Relaxed structures from a DFT study of the MnP-type NiSi(010) / 7 C atoms per nm² / MnP-type NiSi(010) junction

They can include metastable forms and reference structures, such as a clean host or a free molecule. Learned potentials proposed many of the starting structures, and made any amorphous part.

One of the parted halves (C2Ni28Si28), relaxed in r2SCAN with the first 24 atoms held:
58
Lattice="7.5596 0 0 0.6488 7.5317 0 0 0 37" pbc="T T F"
Si 1.579 0.156 6.5
Si 6.043 0.783 6.5
Ni 2.607 2.285 6.5
Ni 0.378 3.708 6.5
Si 5.683 3.921 6.5
Si 2.587 4.549 6.5
Ni 6.711 6.051 6.5
Ni 4.482 7.474 6.5
Ni 0 0 8.172
Si 4.123 1.502 8.172
Si 1.027 2.13 8.172
Ni 6.333 2.343 8.172
Ni 4.104 3.766 8.172
Si 0.668 5.268 8.172
Si 5.132 5.895 8.172
Ni 2.878 6.109 8.172
Si 1.579 0.156 9.844
Si 6.043 0.783 9.844
Ni 2.607 2.285 9.844
Ni 0.378 3.708 9.844
Si 5.683 3.921 9.844
Si 2.587 4.549 9.844
Ni 6.711 6.051 9.844
Ni 4.482 7.474 9.844
Ni 7.558 0.008 11.512
Si 4.129 1.515 11.508
Si 1.032 2.121 11.513
Ni 6.331 2.348 11.494
Ni 4.102 3.774 11.512
Si 0.673 5.28 11.508
Si 5.136 5.887 11.513
Ni 2.876 6.114 11.494
Ni 0.376 3.712 13.137
Ni 4.481 7.478 13.137
Si 1.571 0.15 13.194
Si 6.034 0.78 13.179
Ni 2.607 2.279 13.185
Si 5.675 3.916 13.194
Si 2.578 4.546 13.179
Ni 6.711 6.045 13.185
Si 0.998 2.123 14.818
Ni 6.313 2.352 14.787
Si 5.102 5.889 14.818
Ni 2.857 6.117 14.786
Ni 7.549 0.007 14.879
Si 4.13 1.486 14.875
Ni 4.093 3.773 14.879
Si 0.675 5.252 14.875
Ni 2.58 2.231 16.362
Ni 0.412 3.646 16.415
Ni 6.685 5.997 16.362
Ni 4.516 7.412 16.415
Si 5.974 0.771 16.533
Si 2.518 4.536 16.532
Si 1.529 0.226 16.582
Si 5.633 3.992 16.582
C 6.509 2.468 16.965
C 3.054 6.233 16.965

One of the parted halves (C2Ni28Si28), relaxed in r2SCAN with the first 24 atoms held:
58
Lattice="7.5596 0 0 0.6488 7.5317 0 0 0 37" pbc="T T F"
Ni 2.477 1.416 25.259
Si 0.223 1.63 25.259
Si 4.687 2.257 25.259
Ni 1.251 3.759 25.259
Ni 6.581 5.182 25.259
Si 4.327 5.396 25.259
Si 1.231 6.023 25.259
Ni 5.355 7.525 25.259
Ni 0.873 0.051 26.931
Ni 6.204 1.474 26.931
Si 2.767 2.976 26.931
Si 7.231 3.604 26.931
Ni 4.977 3.817 26.931
Ni 2.748 5.24 26.931
Si 6.872 6.742 26.931
Si 3.776 7.37 26.931
Ni 2.477 1.416 28.603
Si 0.223 1.63 28.603
Si 4.687 2.257 28.603
Ni 1.251 3.759 28.603
Ni 6.581 5.182 28.603
Si 4.327 5.396 28.603
Si 1.231 6.023 28.603
Ni 5.355 7.525 28.603
C 1.051 0.174 18.138
C 5.155 3.94 18.139
Si 0.174 1.698 18.522
Si 4.278 5.465 18.522
Si 4.619 2.243 18.572
Si 1.164 6.009 18.571
Ni 2.512 1.353 18.689
Ni 1.225 3.703 18.741
Ni 6.617 5.119 18.689
Ni 5.329 7.47 18.741
Ni 6.194 1.48 20.224
Si 2.775 2.959 20.228
Ni 2.738 5.246 20.224
Si 6.88 6.724 20.228
Ni 0.853 0.058 20.317
Si 7.202 3.595 20.285
Ni 4.957 3.824 20.317
Si 3.747 7.362 20.285
Si 0.216 1.623 21.909
Si 4.678 2.253 21.925
Ni 1.252 3.752 21.918
Si 4.32 5.389 21.909
Si 1.222 6.018 21.925
Ni 5.356 7.518 21.918
Ni 2.477 1.419 21.966
Ni 6.581 5.184 21.966
Ni 0.872 0.055 23.609
Ni 6.202 1.482 23.591
Si 2.773 2.988 23.595
Si 7.236 3.594 23.59
Ni 4.976 3.821 23.61
Ni 2.747 5.248 23.591
Si 6.877 6.754 23.595
Si 3.78 7.36 23.59

One of the parted halves (CNi28Si28), relaxed in r2SCAN with the first 24 atoms held:
57
Lattice="7.5596 0 0 0.6488 7.5317 0 0 0 37" pbc="T T F"
Si 1.579 0.156 6.5
Si 6.043 0.783 6.5
Ni 2.607 2.285 6.5
Ni 0.378 3.708 6.5
Si 5.683 3.921 6.5
Si 2.587 4.549 6.5
Ni 6.711 6.051 6.5
Ni 4.482 7.474 6.5
Ni 0 0 8.172
Si 4.123 1.502 8.172
Si 1.027 2.13 8.172
Ni 6.333 2.343 8.172
Ni 4.104 3.766 8.172
Si 0.668 5.268 8.172
Si 5.132 5.895 8.172
Ni 2.878 6.109 8.172
Si 1.579 0.156 9.844
Si 6.043 0.783 9.844
Ni 2.607 2.285 9.844
Ni 0.378 3.708 9.844
Si 5.683 3.921 9.844
Si 2.587 4.549 9.844
Ni 6.711 6.051 9.844
Ni 4.482 7.474 9.844
Ni 7.552 0.006 11.516
Si 4.137 1.506 11.505
Si 1.016 2.118 11.494
Ni 6.328 2.348 11.49
Ni 4.106 3.773 11.511
Si 0.67 5.278 11.503
Si 5.132 5.897 11.517
Ni 2.872 6.116 11.525
Ni 2.602 2.278 13.135
Ni 0.378 3.704 13.135
Si 1.565 0.158 13.204
Si 6.052 0.791 13.192
Si 5.692 3.921 13.178
Si 2.564 4.538 13.172
Ni 6.716 6.056 13.184
Ni 4.483 7.486 13.165
Si 4.146 1.542 14.826
Si 1.012 2.147 14.831
Ni 6.317 2.366 14.804
Ni 4.101 3.793 14.829
Si 5.114 5.872 14.815
Ni 2.869 6.096 14.813
Si 0.655 5.252 14.87
Ni 0.65 7.527 14.896
Ni 2.639 2.259 16.342
Ni 4.539 7.462 16.303
Si 1.671 0.226 16.408
Ni 0.396 3.66 16.425
Si 2.493 4.494 16.42
Ni 6.674 6.015 16.371
Si 6.002 0.784 16.572
Si 5.606 4.009 16.621
C 6.502 2.488 16.974

One of the parted halves (C3Ni28Si28), relaxed in r2SCAN with the first 24 atoms held:
59
Lattice="7.5596 0 0 0.6488 7.5317 0 0 0 37" pbc="T T F"
Ni 2.477 1.416 25.259
Si 0.223 1.63 25.259
Si 4.687 2.257 25.259
Ni 1.251 3.759 25.259
Ni 6.581 5.182 25.259
Si 4.327 5.396 25.259
Si 1.231 6.023 25.259
Ni 5.355 7.525 25.259
Ni 0.873 0.051 26.931
Ni 6.204 1.474 26.931
Si 2.767 2.976 26.931
Si 7.231 3.604 26.931
Ni 4.977 3.817 26.931
Ni 2.748 5.24 26.931
Si 6.872 6.742 26.931
Si 3.776 7.37 26.931
Ni 2.477 1.416 28.603
Si 0.223 1.63 28.603
Si 4.687 2.257 28.603
Ni 1.251 3.759 28.603
Ni 6.581 5.182 28.603
Si 4.327 5.396 28.603
Si 1.231 6.023 28.603
Ni 5.355 7.525 28.603
C 2.434 5.17 18.065
C 6.122 1.193 18.219
C 5.218 4.07 18.193
Si 4.687 2.345 18.295
Si 4.191 5.554 18.278
Si 0.283 1.673 18.601
Si 1.054 6.16 18.579
Ni 5.385 7.465 18.648
Ni 2.6 1.454 18.745
Ni 1.29 3.732 18.683
Ni 6.634 5.181 18.726
Si 7.244 3.596 20.248
Si 3.812 7.337 20.225
Ni 0.901 0.084 20.272
Ni 6.194 1.479 20.321
Si 2.805 3.024 20.26
Ni 4.962 3.849 20.289
Ni 2.732 5.29 20.27
Si 6.873 6.755 20.293
Ni 2.498 1.424 21.911
Si 0.235 1.645 21.925
Si 4.695 2.272 21.905
Si 4.323 5.402 21.902
Si 1.243 6.025 21.916
Ni 1.259 3.756 21.96
Ni 6.596 5.186 21.96
Ni 5.35 7.526 21.964
Ni 0.872 0.059 23.594
Ni 6.202 1.48 23.604
Si 2.781 2.972 23.587
Si 7.228 3.599 23.597
Ni 4.973 3.823 23.594
Ni 2.75 5.242 23.604
Si 6.887 6.746 23.598
Si 3.767 7.364 23.59

One of the parted halves (C3Ni28Si28), relaxed in r2SCAN with the first 24 atoms held:
59
Lattice="7.5596 0 0 0.6488 7.5317 0 0 0 37" pbc="T T F"
Si 1.579 0.156 6.5
Si 6.043 0.783 6.5
Ni 2.607 2.285 6.5
Ni 0.378 3.708 6.5
Si 5.683 3.921 6.5
Si 2.587 4.549 6.5
Ni 6.711 6.051 6.5
Ni 4.482 7.474 6.5
Ni 0 0 8.172
Si 4.123 1.502 8.172
Si 1.027 2.13 8.172
Ni 6.333 2.343 8.172
Ni 4.104 3.766 8.172
Si 0.668 5.268 8.172
Si 5.132 5.895 8.172
Ni 2.878 6.109 8.172
Si 1.579 0.156 9.844
Si 6.043 0.783 9.844
Ni 2.607 2.285 9.844
Ni 0.378 3.708 9.844
Si 5.683 3.921 9.844
Si 2.587 4.549 9.844
Ni 6.711 6.051 9.844
Ni 4.482 7.474 9.844
Ni 7.558 0 11.497
Si 4.136 1.504 11.505
Si 1.016 2.122 11.51
Ni 6.329 2.348 11.509
Ni 4.099 3.769 11.497
Si 0.677 5.261 11.518
Si 5.124 5.887 11.504
Ni 2.87 6.112 11.51
Ni 2.595 2.28 13.139
Ni 6.711 6.042 13.142
Ni 4.49 7.472 13.141
Si 1.568 0.157 13.202
Si 6.048 0.78 13.185
Ni 0.391 3.709 13.191
Si 5.688 3.93 13.179
Si 2.588 4.556 13.196
Ni 7.533 0.041 14.832
Si 4.115 1.507 14.81
Ni 6.351 2.368 14.832
Ni 4.086 3.763 14.782
Si 0.695 5.307 14.844
Ni 2.852 6.133 14.812
Si 1.054 2.089 14.877
Si 5.135 5.881 14.852
Ni 0.488 3.736 16.358
Ni 6.738 6.015 16.42
Ni 4.521 7.464 16.375
Si 5.853 0.911 16.522
Ni 2.627 2.217 16.453
Si 5.73 3.958 16.502
Si 1.429 0.308 16.828
Si 2.573 4.628 16.808
C 4.01 3.479 16.886
C 3.102 6.354 16.902
C 7.881 7.453 17.036

One of the parted halves (CNi28Si28), relaxed in r2SCAN with the first 24 atoms held:
57
Lattice="7.5596 0 0 0.6488 7.5317 0 0 0 37" pbc="T T F"
Ni 2.477 1.416 25.259
Si 0.223 1.63 25.259
Si 4.687 2.257 25.259
Ni 1.251 3.759 25.259
Ni 6.581 5.182 25.259
Si 4.327 5.396 25.259
Si 1.231 6.023 25.259
Ni 5.355 7.525 25.259
Ni 0.873 0.051 26.931
Ni 6.204 1.474 26.931
Si 2.767 2.976 26.931
Si 7.231 3.604 26.931
Ni 4.977 3.817 26.931
Ni 2.748 5.24 26.931
Si 6.872 6.742 26.931
Si 3.776 7.37 26.931
Ni 2.477 1.416 28.603
Si 0.223 1.63 28.603
Si 4.687 2.257 28.603
Ni 1.251 3.759 28.603
Ni 6.581 5.182 28.603
Si 4.327 5.396 28.603
Si 1.231 6.023 28.603
Ni 5.355 7.525 28.603
C 5.149 3.958 18.13
Si 4.648 2.253 18.535
Si 4.252 5.478 18.482
Si 0.317 1.695 18.697
Ni 6.601 5.129 18.675
Si 1.14 5.964 18.681
Ni 5.32 7.484 18.734
Ni 2.536 1.399 18.799
Ni 1.285 3.729 18.761
Ni 6.208 1.465 20.208
Si 6.861 6.72 20.232
Ni 0.867 0.033 20.29
Si 2.791 3.011 20.277
Si 7.218 3.619 20.272
Ni 4.962 3.834 20.301
Ni 2.746 5.262 20.275
Si 3.759 7.341 20.288
Ni 2.48 1.425 21.939
Si 0.211 1.629 21.899
Si 4.696 2.261 21.912
Si 4.338 5.392 21.925
Si 1.209 6.009 21.932
Ni 5.362 7.527 21.919
Ni 1.247 3.749 21.969
Ni 6.583 5.175 21.968
Ni 0.868 0.057 23.579
Ni 6.197 1.479 23.587
Si 2.782 2.978 23.598
Si 7.22 3.59 23.609
Ni 4.973 3.821 23.614
Ni 2.751 5.246 23.592
Si 6.875 6.75 23.6
Si 3.777 7.37 23.586
